Relaxed surfaces of LiTe2Ag3 (P21/c)

Miller indices refer to the conventional cell with roughly a = 13.3 Å, b = 4.5 Å, c = 9.0 Å, beta = 90.8°. A slab's termination, or an adsorbate's site, needn't be the most stable one. Unless it was free, the lattice is the bulk crystal's, which may come from another functional.

A (101) slab (24 Ag, 8 Li and 16 Te atoms), relaxed in r2SCAN with the first 32 atoms held:
48
Lattice="4.503 0 0 0 16.5913 0 0 0 32.8505" pbc="T T F"
Li 3.69 8.074 11.892
Ag 3.961 16.513 11.953
Te 1.534 6.555 12.744
Te 1.598 14.589 12.679
Te 3.786 10.687 12.824
Te 3.85 2.654 12.889
Ag 1.71 0.729 13.616
Li 1.438 9.169 13.677
Ag 0.513 12.771 14.537
Ag 0.871 4.376 14.591
Ag 3.632 15.33 14.646
Ag 3.99 6.935 14.7
Ag 2.793 2.385 15.621
Li 3.065 10.537 15.56
Te 0.654 0.46 16.348
Te 0.717 9.019 16.413
Te 2.969 13.15 16.493
Te 2.905 5.117 16.558
Ag 0.542 3.193 17.284
Li 0.813 11.632 17.345
Ag 1.739 15.234 18.205
Ag 3.123 1.202 18.314
Ag 1.38 6.839 18.26
Ag 2.764 9.398 18.369
Li 3.69 13.001 19.229
Ag 3.961 4.848 19.289
Te 1.598 2.924 20.016
Te 1.534 11.482 20.081
Te 3.85 7.581 20.226
Te 3.786 15.614 20.161
Ag 1.71 5.656 20.952
Li 1.438 14.095 21.013
Ag 1.438 7.815 7.843
Li 3.703 4.919 7.971
Te 1.463 3.315 8.559
Te 3.689 7.41 9.079
Li 1.436 5.799 10.075
Ag 3.711 3.319 10.188
Ag 1.494 1.885 11.06
Ag 1.562 11.923 12
Ag 1.49 8.952 21.63
Ag 3.828 10.795 21.661
Ag 3.934 3.597 21.798
Ag 3.036 7.116 23.161
Ag 0.788 5.553 23.602
Te 3.006 9.866 24.13
Te 3.048 4.411 24.277
Ag 0.749 8.389 24.324

A (101) slab (24 Ag, 8 Li and 16 Te atoms), relaxed in r2SCAN with the first 32 atoms held:
48
Lattice="4.503 0 0 0 16.5913 0 0 0 32.8505" pbc="T T F"
Li 3.69 8.074 11.892
Ag 3.961 16.513 11.953
Te 1.534 6.555 12.744
Te 1.598 14.589 12.679
Te 3.786 10.687 12.824
Te 3.85 2.654 12.889
Ag 1.71 0.729 13.616
Li 1.438 9.169 13.677
Ag 0.513 12.771 14.537
Ag 0.871 4.376 14.591
Ag 3.632 15.33 14.646
Ag 3.99 6.935 14.7
Ag 2.793 2.385 15.621
Li 3.065 10.537 15.56
Te 0.654 0.46 16.348
Te 0.717 9.019 16.413
Te 2.969 13.15 16.493
Te 2.905 5.117 16.558
Ag 0.542 3.193 17.284
Li 0.813 11.632 17.345
Ag 1.739 15.234 18.205
Ag 3.123 1.202 18.314
Ag 1.38 6.839 18.26
Ag 2.764 9.398 18.369
Li 3.69 13.001 19.229
Ag 3.961 4.848 19.289
Te 1.598 2.924 20.016
Te 1.534 11.482 20.081
Te 3.85 7.581 20.226
Te 3.786 15.614 20.161
Ag 1.71 5.656 20.952
Li 1.438 14.095 21.013
Ag 1.442 7.794 7.828
Li 3.707 4.927 7.973
Te 1.467 3.319 8.559
Te 3.693 7.422 9.073
Li 1.44 5.805 10.075
Ag 3.717 3.32 10.185
Ag 1.498 1.893 11.065
Ag 1.561 11.922 12.001
Ag 1.53 8.916 21.604
Ag 3.84 10.757 21.666
Ag 3.944 3.605 21.8
Ag 3.114 7.089 23.185
Ag 0.871 5.544 23.64
Te 3.106 9.852 24.166
Te 3.133 4.378 24.3
Ag 0.842 8.379 24.285

A (100) slab (12 Ag, 4 Li and 8 Te atoms), relaxed in r2SCAN with the first 8 atoms held:
24
Lattice="4.503 0 0 0 8.8372 0 0 0 26.1102" pbc="T T F"
Te 1.598 0.618 11.43
Te 0.654 5.037 11.43
Ag 3.632 2.664 11.91
Ag 3.123 7.082 11.91
Ag 0.513 1.147 13.974
Ag 1.739 5.565 13.974
Te 2.969 2.982 14.749
Te 3.786 7.401 14.749
Te 3.97 2.895 7.402
Te 2.785 7.314 7.402
Ag 1.436 0.87 7.645
Ag 0.816 5.289 7.645
Ag 1.635 3.027 9.532
Ag 0.616 7.446 9.532
Ag 3.78 1.107 9.555
Ag 2.975 5.526 9.555
Li 3.108 0.736 16.417
Li 3.646 5.154 16.417
Li 0.851 2.878 16.514
Li 1.4 7.297 16.514
Te 0.581 0.771 18.349
Te 1.671 5.189 18.349
Ag 3.064 2.745 18.415
Ag 3.69 7.163 18.415

A (001) slab (24 Ag, 8 Li and 16 Te atoms), relaxed in r2SCAN with the first 24 atoms held:
48
Lattice="4.503 0 0 0 13.7802 0 0 0 30.3068" pbc="T T F"
Te 1.598 5.305 11.617
Te 0.717 12.383 11.811
Li 3.065 0.342 11.899
Ag 3.961 7.321 12.026
Ag 0.513 2.778 12.221
Ag 1.38 9.555 12.214
Ag 3.632 4.886 13.676
Ag 2.764 11.663 13.669
Ag 1.71 7.119 13.864
Li 0.813 0.318 13.992
Te 2.969 2.058 14.079
Te 3.85 9.135 14.274
Te 0.654 5.437 16.033
Te 1.534 12.515 16.228
Li 3.69 0.474 16.315
Ag 2.793 7.453 16.443
Ag 1.739 2.91 16.638
Ag 0.871 9.687 16.631
Ag 3.123 5.018 18.092
Ag 3.99 11.795 18.086
Ag 0.542 7.252 18.28
Li 1.438 0.451 18.408
Te 3.786 2.19 18.496
Te 2.905 9.268 18.69
Te 0.93 12.295 6.906
Te 0.485 5.483 7.051
Li 3.203 0.171 7.157
Ag 2.698 7.041 7.787
Ag 0.87 9.687 8.197
Ag 3.173 11.39 8.267
Ag 1.006 3.175 8.549
Ag 3.261 4.7 9.328
Li 0.952 13.699 9.38
Te 3.22 1.736 9.465
Ag 0.524 7.013 9.471
Te 3.027 9.063 9.872
Te 1.476 5.51 20.435
Ag 3.979 7.56 20.836
Te 1.283 12.836 20.842
Li 3.551 0.874 20.927
Ag 1.242 9.873 20.979
Ag 3.498 11.398 21.758
Ag 1.33 3.183 22.04
Ag 3.633 4.886 22.11
Ag 1.805 7.532 22.52
Li 1.3 0.621 23.15
Te 4.018 9.09 23.255
Te 3.573 2.278 23.401
